Relaxed structures: I-42d CuAlS2(110) on Pm-3m SrZrO3(110)

2 cells of CuAlS2(110) on 3 of SrZrO3(110), with [1-10] along [1-11]; the film is strained by −2.9% and −3.9% in the plane and +3.0% along its normal. The learned potential PET-MAD placed the film on the substrate, for up to three pairs of terminations. DFT then relaxed up to 6 Å on each side of the interface, with the rest of the substrate held and the rest of the film rigid, and the same atoms of each slab alone.

The interface (20 Al, 20 Cu, 63 O, 40 S, 21 Sr and 21 Zr atoms), relaxed in r2SCAN+rVV10:
185
Lattice="4.1398 5.8546 0 -8.2797 5.8546 0 0 0 51.84" pbc="T T F"
O -6.205 4.827 6.517
O -2.065 4.827 6.517
O 2.075 4.827 6.517
O 0.002 2.68 7.225
O -4.138 8.534 7.225
O 0.002 8.535 7.225
Sr 0.002 0.119 7.374
Zr -2.068 3.133 7.428
Zr 2.072 3.133 7.428
Sr -4.138 5.974 7.374
Sr 0.002 5.974 7.374
Zr -2.068 8.988 7.428
O -6.208 7.019 8.588
O -2.068 7.019 8.588
O 2.071 7.019 8.588
O -2.071 4.005 9.188
O 2.069 4.005 9.188
O -2.071 9.86 9.188
O -4.139 5.761 10.306
O 0 5.761 10.306
Zr -6.21 5.888 10.265
Zr -2.07 5.888 10.265
Zr 2.07 5.888 10.265
O -4.139 11.615 10.306
Sr -4.14 3.079 10.472
Sr 0 3.079 10.472
Sr -4.14 8.934 10.472
O -2.07 1.464 11.782
O -6.21 4.391 11.782
O -2.07 4.391 11.782
O 2.07 4.391 11.782
O -6.21 7.318 11.782
O -2.07 7.318 11.782
Sr 0 0 13.246
O -4.14 2.927 13.246
Zr -2.07 2.927 13.246
O 0 2.927 13.246
Zr 2.07 2.927 13.246
Sr -4.14 5.855 13.246
Sr 0 5.855 13.246
O -4.14 8.782 13.246
Zr -2.07 8.782 13.246
O -2.07 1.464 14.709
O -6.21 4.391 14.709
O -2.07 4.391 14.709
O 2.07 4.391 14.709
O -6.21 7.318 14.709
O -2.07 7.318 14.709
O 0 0 16.173
Sr -4.14 2.927 16.173
Sr 0 2.927 16.173
Zr -6.21 5.855 16.173
O -4.14 5.855 16.173
Zr -2.07 5.855 16.173
O 0 5.855 16.173
Zr 2.07 5.855 16.173
Sr -4.14 8.782 16.173
O -2.07 1.464 17.636
O -6.21 4.391 17.636
O -2.07 4.391 17.636
O 2.07 4.391 17.636
O -6.21 7.318 17.636
O -2.07 7.318 17.636
Sr 0 0 19.1
O -4.14 2.927 19.1
Zr -2.07 2.927 19.1
O 0 2.927 19.1
Zr 2.07 2.927 19.1
Sr -4.14 5.855 19.1
Sr 0 5.855 19.1
O -4.14 8.782 19.1
Zr -2.07 8.782 19.1
O -2.07 1.464 20.564
O -6.21 4.391 20.564
O -2.07 4.391 20.564
O 2.07 4.391 20.564
O -6.21 7.318 20.564
O -2.07 7.318 20.564
Sr -4.019 8.764 21.827
Sr -0.16 2.759 21.866
O -4.132 6.099 21.908
Sr 0.144 8.671 21.916
Zr -2.09 5.856 22.028
Zr -6.164 5.872 22.056
Zr 2.053 5.605 22.247
O -0.028 5.725 22.188
O -4.128 11.637 22.204
O 2.072 3.445 22.672
O -1.719 9.967 23.24
O -2.155 1.642 23.31
O -2.506 4.391 23.483
O -2.057 7.085 23.74
O -6.139 6.862 23.918
O 2.05 5.144 24.436
O 0.004 2.841 24.527
Zr 2.065 3.093 24.544
O -4.149 8.688 24.622
Zr -2.1 3.014 24.812
Zr -2.07 8.858 24.809
Sr 0.075 0.187 24.91
Sr -4.104 5.939 24.926
Sr -0.118 6.019 24.959
O 0.012 8.528 25.136
O -2.487 10.478 26.066
O -1.572 4.479 26.233
S -2.389 7.583 27.323
S -0.636 1.64 27.372
S 1.498 4.39 27.494
Al -0.743 3.849 27.62
Al -2.353 9.823 27.674
S -4.367 4.594 27.841
Cu 1.741 6.509 28.193
Cu -4.177 6.79 28.302
Cu 0.227 0.956 29.384
Cu -1.748 6.858 29.424
S -3.63 10.406 29.45
Al 2.524 3.855 29.457
S -1.436 4.586 29.632
S -5.82 7.481 29.6
Al -3.529 3.871 29.725
S 0.446 7.486 29.691
S 1.626 4.53 31.423
Cu -2.71 9.732 31.434
S -0.521 1.591 31.489
S -4.692 4.561 31.513
Al 1.504 6.742 31.52
Al -4.751 6.788 31.478
S -2.627 7.468 31.488
Cu -0.513 3.84 31.564
Al 0.455 0.919 33.41
Cu -3.709 3.867 33.41
Cu 2.501 3.867 33.41
S -1.558 4.552 33.438
Al -1.615 6.774 33.41
S -5.711 7.464 33.384
S 0.499 7.464 33.384
S -3.628 10.407 33.438
S -0.524 1.624 35.306
Al -0.58 3.846 35.333
Cu -4.747 6.793 35.33
Cu 1.463 6.793 35.33
S -2.594 7.478 35.306
Al -2.65 9.7 35.333
S -4.676 4.536 35.359
S 1.534 4.536 35.359
S -1.571 4.537 37.227
S -3.641 10.391 37.227
Cu 0.431 0.94 37.253
Al -3.685 3.846 37.253
Al 2.525 3.846 37.253
Cu -1.639 6.794 37.253
S -5.697 7.479 37.281
S 0.512 7.479 37.281
S -4.664 4.551 39.148
S 1.546 4.551 39.148
S -0.536 1.608 39.202
Cu -0.607 3.865 39.173
Al -4.719 6.773 39.176
Al 1.49 6.773 39.176
S -2.606 7.463 39.202
Cu -2.677 9.72 39.173
Al 0.445 0.902 41.084
Cu -3.695 3.859 41.083
Cu 2.515 3.859 41.083
S -1.539 4.538 41.111
Al -1.625 6.757 41.084
S -5.71 7.446 41.1
S 0.499 7.446 41.1
S -3.609 10.392 41.111
S -0.614 1.627 42.919
S -2.683 7.482 42.919
Al -0.523 3.863 43.024
S -4.638 4.612 43.013
S 1.572 4.612 43.013
Al -2.593 9.718 43.024
Cu -4.916 6.946 43.254
Cu 1.294 6.946 43.254
Cu -7.452 6.622 44.325
Cu -1.243 6.622 44.325
Al -3.36 3.431 44.403
Al -5.43 9.285 44.403
S -1.496 4.465 44.934
S -3.566 10.32 44.934
S -5.692 7.395 45.352
S 0.517 7.395 45.352

The strained slab of I-42d CuAlS2(110) alone (20 Al, 20 Cu and 40 S atoms), relaxed in r2SCAN+rVV10:
80
Lattice="4.1398 5.8546 0 -8.2797 5.8546 0 0 0 32" pbc="T T F"
S -0.515 1.535 6.919
S -2.584 7.389 6.919
S -4.609 4.473 7.34
S 1.601 4.473 7.339
Al -0.271 3.437 7.864
Cu -4.361 6.639 7.937
Cu 1.849 6.639 7.937
Al -2.341 9.292 7.864
Cu 0.259 1.075 9.016
Cu -1.811 6.929 9.016
Al -3.637 3.873 9.254
Al 2.572 3.873 9.254
S -1.538 4.617 9.267
S -3.608 10.472 9.267
S -5.791 7.49 9.367
S 0.419 7.49 9.367
S -0.536 1.596 11.188
Cu -0.591 3.862 11.203
S -4.644 4.545 11.17
S 1.566 4.545 11.17
Al -4.731 6.765 11.208
Al 1.479 6.765 11.208
S -2.606 7.45 11.188
Cu -2.66 9.716 11.203
Al 0.454 0.925 13.116
Cu -3.71 3.873 13.116
Cu 2.499 3.873 13.116
S -1.559 4.558 13.145
Al -1.616 6.78 13.116
S -5.712 7.47 13.09
S 0.497 7.47 13.09
S -3.629 10.413 13.145
S -0.526 1.63 15.011
Al -0.581 3.852 15.039
Cu -4.748 6.799 15.036
Cu 1.462 6.799 15.036
S -2.596 7.484 15.011
Al -2.651 9.706 15.039
S -4.677 4.542 15.065
S 1.532 4.542 15.065
S -1.573 4.543 16.933
S -3.642 10.397 16.933
Cu 0.43 0.946 16.959
Al -3.686 3.852 16.959
Al 2.523 3.852 16.959
Cu -1.64 6.8 16.959
S -5.699 7.485 16.987
S 0.511 7.485 16.987
S -0.537 1.614 18.908
Cu -0.608 3.871 18.879
S -4.665 4.557 18.854
S 1.544 4.557 18.854
Al -4.721 6.779 18.882
Al 1.489 6.779 18.882
S -2.607 7.469 18.908
Cu -2.678 9.726 18.879
Al 0.444 0.908 20.79
Cu -3.696 3.865 20.789
Cu 2.513 3.865 20.789
S -1.54 4.544 20.817
Al -1.626 6.763 20.79
S -5.712 7.452 20.806
S 0.498 7.452 20.806
S -3.61 10.398 20.817
S -0.615 1.633 22.625
S -2.685 7.488 22.625
Al -0.524 3.869 22.73
S -4.639 4.618 22.719
S 1.57 4.618 22.719
Al -2.594 9.724 22.73
Cu -4.917 6.952 22.96
Cu 1.293 6.952 22.96
Cu -7.454 6.628 24.031
Cu -1.244 6.628 24.031
Al -3.362 3.437 24.108
Al -5.431 9.291 24.108
S -1.497 4.471 24.64
S -3.567 10.326 24.64
S -5.694 7.401 25.058
S 0.516 7.401 25.058
